Relaxed structures from a DFT study of SiCl3F adsorbed on Si-terminated tetragonal MoSi2(112)

They can include metastable forms and reference structures, such as a clean host or a free molecule. Learned potentials proposed many of the starting structures, and made any amorphous part.

A slab (Cl3FMo24Si61), relaxed in rev-vdW-DF2 with the first 48 atoms held:
89
Lattice="12.8556 0 0 -3.222 9.6417 0 0 0 27.5" pbc="T T F"
Si 3.178 3.18 6
Si 9.606 3.18 6
Si -0.039 6.394 6
Si 6.389 6.394 6
Si 3.172 9.608 6
Si 9.6 9.608 6
Si 5.609 2.397 6.673
Si 12.036 2.397 6.673
Si 2.392 5.611 6.673
Si 8.82 5.611 6.673
Si -0.825 8.825 6.673
Si 5.603 8.825 6.673
Mo 1.581 1.583 7.321
Mo 8.009 1.583 7.321
Mo 4.793 4.797 7.321
Mo 11.22 4.797 7.321
Mo 1.576 8.011 7.321
Mo 8.004 8.011 7.321
Si 3.982 0.769 7.968
Si 10.41 0.769 7.968
Si 0.765 3.983 7.968
Si 7.193 3.983 7.968
Si 3.977 7.197 7.968
Si 10.404 7.197 7.968
Si 3.196 3.199 8.641
Si 9.624 3.199 8.641
Si -0.02 6.413 8.641
Si 6.407 6.413 8.641
Si 3.191 9.627 8.641
Si 9.619 9.627 8.641
Mo 5.597 2.385 9.289
Mo 12.024 2.385 9.289
Mo 2.38 5.599 9.289
Mo 8.808 5.599 9.289
Mo -0.836 8.813 9.289
Mo 5.591 8.813 9.289
Si 1.57 1.571 9.937
Si 7.997 1.571 9.937
Si 4.781 4.785 9.937
Si 11.209 4.785 9.937
Si 1.564 7.999 9.937
Si 7.992 7.999 9.937
Si 4 0.787 10.609
Si 10.428 0.787 10.609
Si 0.784 4.001 10.609
Si 7.212 4.001 10.609
Si 3.995 7.215 10.609
Si 10.423 7.215 10.609
Mo 3.188 3.189 11.262
Mo 9.616 3.191 11.262
Mo -0.028 6.404 11.262
Mo 6.4 6.403 11.264
Mo 3.182 9.617 11.262
Mo 9.612 9.617 11.264
Si 12.036 2.406 11.844
Si 5.601 8.834 11.84
Si 5.61 2.403 11.853
Si 2.392 5.618 11.85
Si 8.82 5.616 11.854
Si -0.824 8.83 11.852
Si 1.593 1.571 12.729
Si 8.018 1.572 12.736
Si 4.802 4.785 12.73
Si 11.23 4.787 12.731
Si 1.585 8 12.731
Si 8.016 7.998 12.729
Mo 4.024 0.808 13.168
Mo 10.453 0.809 13.159
Mo 0.808 4.022 13.167
Mo 7.236 4.021 13.168
Mo -2.409 7.235 13.169
Mo 4.018 7.236 13.167
Si 3.221 3.153 13.859
Si 9.649 3.151 13.862
Si 0.005 6.367 13.86
Si 6.433 6.362 13.862
Si 3.215 9.582 13.861
Si 9.642 9.578 13.864
Si -0.609 2.304 14.311
Si 5.809 2.312 14.334
Si 2.601 5.52 14.328
Si 9.029 5.518 14.336
Si -0.617 8.735 14.331
Si 5.818 8.73 14.299
Cl 8.501 1.391 17.276
F 11.372 2.015 17.466
Cl 7.731 8.743 17.454
Si 10.333 0.949 18.029
Cl 10.316 1.092 20.052

A slab (Cl3FMo24Si61), relaxed in rev-vdW-DF2 with the first 48 atoms held:
89
Lattice="12.8556 0 0 -3.222 9.6417 0 0 0 27.5" pbc="T T F"
Si 3.178 3.18 6
Si 9.606 3.18 6
Si -0.039 6.394 6
Si 6.389 6.394 6
Si 3.172 9.608 6
Si 9.6 9.608 6
Si 5.609 2.397 6.673
Si 12.036 2.397 6.673
Si 2.392 5.611 6.673
Si 8.82 5.611 6.673
Si -0.825 8.825 6.673
Si 5.603 8.825 6.673
Mo 1.581 1.583 7.321
Mo 8.009 1.583 7.321
Mo 4.793 4.797 7.321
Mo 11.22 4.797 7.321
Mo 1.576 8.011 7.321
Mo 8.004 8.011 7.321
Si 3.982 0.769 7.968
Si 10.41 0.769 7.968
Si 0.765 3.983 7.968
Si 7.193 3.983 7.968
Si 3.977 7.197 7.968
Si 10.404 7.197 7.968
Si 3.196 3.199 8.641
Si 9.624 3.199 8.641
Si -0.02 6.413 8.641
Si 6.407 6.413 8.641
Si 3.191 9.627 8.641
Si 9.619 9.627 8.641
Mo 5.597 2.385 9.289
Mo 12.024 2.385 9.289
Mo 2.38 5.599 9.289
Mo 8.808 5.599 9.289
Mo -0.836 8.813 9.289
Mo 5.591 8.813 9.289
Si 1.57 1.571 9.937
Si 7.997 1.571 9.937
Si 4.781 4.785 9.937
Si 11.209 4.785 9.937
Si 1.564 7.999 9.937
Si 7.992 7.999 9.937
Si 4 0.787 10.609
Si 10.428 0.787 10.609
Si 0.784 4.001 10.609
Si 7.212 4.001 10.609
Si 3.995 7.215 10.609
Si 10.423 7.215 10.609
Mo 3.189 3.189 11.262
Mo 9.616 3.19 11.264
Mo -0.028 6.404 11.261
Mo 6.4 6.403 11.262
Mo 3.183 9.617 11.262
Mo 9.612 9.617 11.265
Si 12.034 2.406 11.84
Si 2.394 5.618 11.85
Si 5.609 2.403 11.852
Si 8.82 5.617 11.851
Si -0.824 8.83 11.853
Si 5.602 8.831 11.851
Si 1.596 1.571 12.726
Si 8.019 1.572 12.731
Si 4.803 4.785 12.732
Si 11.23 4.786 12.735
Si 1.587 8.001 12.73
Si 8.013 7.998 12.728
Mo 4.024 0.808 13.169
Mo 10.451 0.807 13.163
Mo 0.809 4.023 13.159
Mo 7.236 4.022 13.168
Mo -2.408 7.236 13.169
Mo 4.019 7.236 13.168
Si 3.22 3.155 13.86
Si 9.65 3.15 13.865
Si 0.008 6.367 13.857
Si 6.432 6.368 13.86
Si 3.216 9.581 13.86
Si 9.639 9.574 13.865
Si -0.599 2.299 14.298
Si 5.817 2.307 14.331
Si 2.592 5.525 14.328
Si 9.025 5.52 14.329
Si -0.617 8.735 14.334
Si 5.814 8.736 14.33
Cl -1.129 5.238 17.205
Cl 1.681 3.455 17.584
Cl 11.561 1.942 17.694
Si -0.266 3.645 18.12
F -0.33 3.876 19.689

A slab (Cl3FMo24Si61), relaxed in rev-vdW-DF2 with the first 48 atoms held:
89
Lattice="12.8556 0 0 -3.222 9.6417 0 0 0 27.5" pbc="T T F"
Si 3.178 3.18 6
Si 9.606 3.18 6
Si -0.039 6.394 6
Si 6.389 6.394 6
Si 3.172 9.608 6
Si 9.6 9.608 6
Si 5.609 2.397 6.673
Si 12.036 2.397 6.673
Si 2.392 5.611 6.673
Si 8.82 5.611 6.673
Si -0.825 8.825 6.673
Si 5.603 8.825 6.673
Mo 1.581 1.583 7.321
Mo 8.009 1.583 7.321
Mo 4.793 4.797 7.321
Mo 11.22 4.797 7.321
Mo 1.576 8.011 7.321
Mo 8.004 8.011 7.321
Si 3.982 0.769 7.968
Si 10.41 0.769 7.968
Si 0.765 3.983 7.968
Si 7.193 3.983 7.968
Si 3.977 7.197 7.968
Si 10.404 7.197 7.968
Si 3.196 3.199 8.641
Si 9.624 3.199 8.641
Si -0.02 6.413 8.641
Si 6.407 6.413 8.641
Si 3.191 9.627 8.641
Si 9.619 9.627 8.641
Mo 5.597 2.385 9.289
Mo 12.024 2.385 9.289
Mo 2.38 5.599 9.289
Mo 8.808 5.599 9.289
Mo -0.836 8.813 9.289
Mo 5.591 8.813 9.289
Si 1.57 1.571 9.937
Si 7.997 1.571 9.937
Si 4.781 4.785 9.937
Si 11.209 4.785 9.937
Si 1.564 7.999 9.937
Si 7.992 7.999 9.937
Si 4 0.787 10.609
Si 10.428 0.787 10.609
Si 0.784 4.001 10.609
Si 7.212 4.001 10.609
Si 3.995 7.215 10.609
Si 10.423 7.215 10.609
Mo 3.189 3.189 11.262
Mo 9.617 3.19 11.262
Mo -0.028 6.403 11.262
Mo 6.401 6.403 11.262
Mo 3.183 9.617 11.258
Mo 9.611 9.617 11.262
Si 2.392 5.618 11.849
Si 5.602 8.833 11.848
Si 5.61 2.403 11.851
Si 12.037 2.404 11.851
Si 8.82 5.617 11.852
Si -0.825 8.832 11.851
Si 1.592 1.571 12.731
Si 8.018 1.571 12.735
Si 4.803 4.785 12.729
Si 11.231 4.786 12.731
Si 1.586 7.999 12.733
Si 8.015 7.999 12.729
Mo 4.025 0.809 13.167
Mo 10.453 0.809 13.167
Mo 0.808 4.023 13.167
Mo 7.236 4.022 13.168
Mo -2.408 7.237 13.168
Mo 4.02 7.237 13.162
Si 3.221 3.153 13.86
Si 9.65 3.152 13.861
Si 0.006 6.366 13.861
Si 6.431 6.363 13.86
Si 3.216 9.581 13.85
Si 9.644 9.58 13.86
Si -0.608 2.304 14.328
Si 5.813 2.307 14.329
Si 2.602 5.522 14.323
Si 9.032 5.518 14.33
Si -0.61 8.732 14.328
Si 5.822 8.726 14.32
F 2.046 8.063 16.963
Cl 7.246 0.53 17.535
Cl 4.667 6.899 17.666
Si 3.261 8.335 17.95
Cl 2.554 8.274 19.849

A slab (Cl3FMo24Si61), relaxed in rev-vdW-DF2 with the first 48 atoms held:
89
Lattice="12.8556 0 0 -3.222 9.6417 0 0 0 27.5" pbc="T T F"
Si 3.178 3.18 6
Si 9.606 3.18 6
Si -0.039 6.394 6
Si 6.389 6.394 6
Si 3.172 9.608 6
Si 9.6 9.608 6
Si 5.609 2.397 6.673
Si 12.036 2.397 6.673
Si 2.392 5.611 6.673
Si 8.82 5.611 6.673
Si -0.825 8.825 6.673
Si 5.603 8.825 6.673
Mo 1.581 1.583 7.321
Mo 8.009 1.583 7.321
Mo 4.793 4.797 7.321
Mo 11.22 4.797 7.321
Mo 1.576 8.011 7.321
Mo 8.004 8.011 7.321
Si 3.982 0.769 7.968
Si 10.41 0.769 7.968
Si 0.765 3.983 7.968
Si 7.193 3.983 7.968
Si 3.977 7.197 7.968
Si 10.404 7.197 7.968
Si 3.196 3.199 8.641
Si 9.624 3.199 8.641
Si -0.02 6.413 8.641
Si 6.407 6.413 8.641
Si 3.191 9.627 8.641
Si 9.619 9.627 8.641
Mo 5.597 2.385 9.289
Mo 12.024 2.385 9.289
Mo 2.38 5.599 9.289
Mo 8.808 5.599 9.289
Mo -0.836 8.813 9.289
Mo 5.591 8.813 9.289
Si 1.57 1.571 9.937
Si 7.997 1.571 9.937
Si 4.781 4.785 9.937
Si 11.209 4.785 9.937
Si 1.564 7.999 9.937
Si 7.992 7.999 9.937
Si 4 0.787 10.609
Si 10.428 0.787 10.609
Si 0.784 4.001 10.609
Si 7.212 4.001 10.609
Si 3.995 7.215 10.609
Si 10.423 7.215 10.609
Mo 3.188 3.189 11.262
Mo 9.616 3.19 11.261
Mo -0.028 6.403 11.262
Mo 6.401 6.403 11.265
Mo 3.182 9.618 11.264
Mo 9.611 9.617 11.262
Si 5.601 8.834 11.84
Si 5.609 2.403 11.851
Si 12.038 2.404 11.85
Si 2.391 5.617 11.851
Si 8.821 5.616 11.853
Si -0.825 8.831 11.852
Si 1.592 1.572 12.732
Si 8.019 1.572 12.735
Si 4.802 4.784 12.729
Si 11.231 4.787 12.73
Si 1.586 7.999 12.731
Si 8.018 7.998 12.726
Mo 4.024 0.808 13.168
Mo 10.453 0.809 13.159
Mo 0.808 4.022 13.168
Mo 7.237 4.021 13.169
Mo -2.409 7.236 13.169
Mo 4.018 7.235 13.163
Si 3.221 3.154 13.86
Si 9.652 3.153 13.857
Si 0.005 6.367 13.86
Si 6.428 6.36 13.865
Si 3.217 9.578 13.864
Si 9.642 9.583 13.86
Si -0.62 2.311 14.329
Si 5.814 2.306 14.329
Si 2.603 5.522 14.33
Si 9.027 5.521 14.334
Si -0.617 8.735 14.331
Si 5.823 8.726 14.298
Cl 8.539 2.006 17.207
Cl 11.326 0.184 17.581
Cl 5.111 8.353 17.694
Si 9.382 0.401 18.12
F 9.323 0.631 19.689

A slab (Cl3FMo24Si61), relaxed in rev-vdW-DF2 with the first 48 atoms held:
89
Lattice="12.8556 0 0 -3.222 9.6417 0 0 0 27.5" pbc="T T F"
Si 3.178 3.18 6
Si 9.606 3.18 6
Si -0.039 6.394 6
Si 6.389 6.394 6
Si 3.172 9.608 6
Si 9.6 9.608 6
Si 5.609 2.397 6.673
Si 12.036 2.397 6.673
Si 2.392 5.611 6.673
Si 8.82 5.611 6.673
Si -0.825 8.825 6.673
Si 5.603 8.825 6.673
Mo 1.581 1.583 7.321
Mo 8.009 1.583 7.321
Mo 4.793 4.797 7.321
Mo 11.22 4.797 7.321
Mo 1.576 8.011 7.321
Mo 8.004 8.011 7.321
Si 3.982 0.769 7.968
Si 10.41 0.769 7.968
Si 0.765 3.983 7.968
Si 7.193 3.983 7.968
Si 3.977 7.197 7.968
Si 10.404 7.197 7.968
Si 3.196 3.199 8.641
Si 9.624 3.199 8.641
Si -0.02 6.413 8.641
Si 6.407 6.413 8.641
Si 3.191 9.627 8.641
Si 9.619 9.627 8.641
Mo 5.597 2.385 9.289
Mo 12.024 2.385 9.289
Mo 2.38 5.599 9.289
Mo 8.808 5.599 9.289
Mo -0.836 8.813 9.289
Mo 5.591 8.813 9.289
Si 1.57 1.571 9.937
Si 7.997 1.571 9.937
Si 4.781 4.785 9.937
Si 11.209 4.785 9.937
Si 1.564 7.999 9.937
Si 7.992 7.999 9.937
Si 4 0.787 10.609
Si 10.428 0.787 10.609
Si 0.784 4.001 10.609
Si 7.212 4.001 10.609
Si 3.995 7.215 10.609
Si 10.423 7.215 10.609
Mo 3.188 3.191 11.262
Mo 9.616 3.189 11.262
Mo -0.028 6.403 11.263
Mo 6.4 6.403 11.262
Mo 3.184 9.617 11.264
Mo 9.61 9.617 11.262
Si 5.609 2.406 11.843
Si 8.82 5.618 11.85
Si -0.827 8.833 11.84
Si 12.037 2.403 11.853
Si 2.392 5.617 11.854
Si 5.604 8.83 11.852
Si 1.59 1.572 12.734
Si 8.021 1.571 12.728
Si 4.802 4.787 12.732
Si 11.23 4.784 12.73
Si 1.588 7.998 12.73
Si 8.013 7.999 12.732
Mo 4.025 0.809 13.158
Mo 10.452 0.808 13.168
Mo 0.808 4.021 13.169
Mo 7.236 4.022 13.167
Mo -2.41 7.235 13.167
Mo 4.019 7.236 13.168
Si 3.222 3.151 13.861
Si 9.649 3.152 13.86
Si 0.005 6.363 13.862
Si 6.433 6.367 13.86
Si 3.213 9.578 13.863
Si 9.642 9.582 13.861
Si -0.616 2.31 14.335
Si 5.819 2.305 14.309
Si 2.601 5.519 14.335
Si 9.03 5.519 14.327
Si -0.613 8.733 14.299
Si 5.81 8.735 14.332
Cl 1.456 8.612 17.342
Cl 2.341 1.386 17.363
F 5.244 1.853 17.496
Si 4.168 0.811 18.034
Cl 4.218 0.839 20.06
